Relaxed surfaces of ZnAs2 (P21/c)

Miller indices refer to the conventional cell with roughly a = 9.3 Å, b = 7.7 Å, c = 8.0 Å, beta = 102.5°. A slab's termination, or an adsorbate's site, needn't be the most stable one. Unless it was free, the lattice is the bulk crystal's, which may come from another functional.

A (100) slab (32 As and 16 Zn atoms), relaxed in r2SCAN:
48
Lattice="7.6404 0 0 0 8.0355 0 0 0 30.1332" pbc="T T F"
As 7.256 1.026 6.863
As 4.205 5.044 6.863
Zn 4.854 1.001 7.424
Zn 6.607 5.018 7.424
As 3.95 3.082 8.321
As 7.511 7.099 8.321
As 7.468 2.947 8.383
As 3.992 6.965 8.383
As 1.911 3.023 9.59
As 1.909 7.04 9.59
Zn 5.669 3.004 10.1
Zn 5.791 7.022 10.1
Zn 1.982 1.014 10.928
Zn 1.838 5.031 10.928
As 5.721 0.995 11.442
As 5.739 5.013 11.442
As 0.182 0.995 12.63
As 3.639 5.013 12.63
As 3.679 1.015 12.707
As 0.141 5.033 12.707
As 0.551 2.995 14.006
As 3.269 7.013 14.006
Zn 3.089 3.037 14.053
Zn 0.731 7.054 14.053
As 4.371 3.034 16.128
Zn 6.909 2.992 16.08
Zn 4.551 7.01 16.08
As 7.089 7.051 16.128
As 3.961 0.996 17.426
As 7.499 5.014 17.426
As 7.459 1.016 17.503
As 4.002 5.034 17.503
As 1.919 1.016 18.691
As 1.901 5.034 18.691
Zn 5.658 0.997 19.205
Zn 5.802 5.015 19.205
Zn 1.849 3.024 20.033
Zn 1.971 7.042 20.033
As 5.731 3.006 20.543
As 5.729 7.024 20.543
As 0.129 2.947 21.812
As 3.648 3.081 21.751
As 3.691 6.965 21.812
As 0.172 7.099 21.751
Zn 2.787 1.01 22.709
Zn 1.034 5.028 22.709
As 0.385 0.985 23.27
As 3.435 5.002 23.27

A (20-1) slab (48 As and 24 Zn atoms), relaxed in r2SCAN:
72
Lattice="7.6404 0 0 0 16.7553 0 0 0 27.5143" pbc="T T F"
As 3.62 13.023 6.806
As 0.288 10.589 6.929
Zn 2.696 10.909 7.444
As 0.113 12.927 7.424
As 5.57 13.598 8.003
As 1.904 16.606 8.287
Zn 2.101 14.181 8.38
Zn 5.655 15.925 8.656
As 3.456 7.175 9.068
As 0.073 9.694 9.238
As 4.314 2.737 9.279
As 3.588 9.614 9.322
Zn 1.059 7.463 9.526
As 7.551 0.332 9.576
As 3.819 0.381 9.638
Zn 6.538 2.58 10.106
As 5.668 10.354 10.263
Zn 5.693 12.777 10.386
As 1.923 13.089 10.632
Zn 1.809 10.664 10.719
Zn 3.307 3.774 11.195
As 0.607 3.852 11.301
As 0.151 6.262 11.444
As 3.662 6.271 11.358
As 7.508 13.674 11.751
As 3.93 13.76 11.777
As 7.098 16.089 11.779
Zn 4.541 16.166 11.826
As 5.702 6.971 12.41
Zn 5.756 9.392 12.517
Zn 1.958 7.229 12.857
As 1.891 9.664 12.93
Zn 0.731 0.492 13.507
As 0.162 2.916 13.529
As 3.278 0.561 13.553
As 3.663 2.979 13.558
As 3.977 10.299 13.956
As 7.478 10.362 13.986
As 4.363 12.717 13.961
Zn 6.909 12.786 14.007
As 5.75 3.614 14.585
Zn 5.683 6.049 14.657
Zn 1.884 3.886 14.997
As 1.938 6.306 15.104
As 0.543 13.944 15.736
Zn 3.099 13.868 15.688
As 3.71 16.273 15.738
As 0.133 16.359 15.763
As 7.49 7.016 16.071
As 3.979 7.007 16.157
As 7.033 9.426 16.213
Zn 4.334 9.504 16.32
Zn 5.831 2.614 16.795
As 5.718 0.189 16.883
Zn 1.948 0.501 17.128
As 1.972 2.924 17.251
Zn 1.102 10.698 17.408
As 0.09 12.946 17.938
As 3.822 12.897 17.876
Zn 6.581 5.815 17.989
As 4.053 3.664 18.192
As 3.327 10.541 18.235
As 7.568 3.584 18.277
As 4.184 6.103 18.446
Zn 1.985 14.108 18.858
Zn 5.54 15.853 19.134
As 5.737 13.427 19.227
As 2.07 16.435 19.511
As 7.527 0.351 20.09
Zn 4.944 2.368 20.07
As 7.352 2.689 20.585
As 4.021 0.254 20.709

A (101) slab (32 As and 16 Zn atoms), relaxed in r2SCAN:
48
Lattice="7.6404 0 0 0 13.5594 0 0 0 23.9318" pbc="T T F"
As 7.463 11.135 6.797
As 4.135 0.055 7.285
As 3.957 11.221 7.328
As 5.772 7.439 7.682
Zn 6.534 13.162 7.661
As 1.798 10.455 7.918
Zn 1.973 8.059 8.114
As 3.347 4.427 8.172
Zn 5.889 9.831 8.171
As 0.104 6.735 8.877
As 3.816 6.712 8.876
Zn 1.123 4.434 9.026
As 3.989 0.598 9.709
As 7.505 0.601 9.688
Zn 4.404 3.093 9.879
As 7.071 2.984 10.014
Zn 1.888 10.908 10.369
As 5.747 10.517 10.58
As 1.934 13.331 10.597
Zn 5.752 12.939 10.942
Zn 3.115 7.309 11.198
As 0.563 7.35 11.22
As 0.135 9.728 11.61
As 3.677 9.711 11.55
As 3.955 3.498 12.322
As 7.497 3.514 12.382
As 4.383 5.875 12.712
Zn 6.935 5.917 12.733
Zn 1.931 0.286 12.989
As 5.754 13.453 13.335
As 1.927 2.709 13.351
Zn 5.708 2.318 13.563
As 3.251 10.242 13.918
Zn 0.584 10.132 14.053
As 0.169 12.627 14.222
As 3.685 12.624 14.244
Zn 4.943 8.791 14.906
As 3.924 6.491 15.055
As 7.637 6.513 15.056
Zn 2.069 3.394 15.76
Zn 5.793 5.167 15.818
As 7.168 8.799 15.76
As 5.618 2.77 16.014
As 1.951 5.786 16.249
Zn 2.714 0.063 16.27
As 0.137 2.004 16.604
As 0.315 13.17 16.647
As 3.643 2.09 17.135
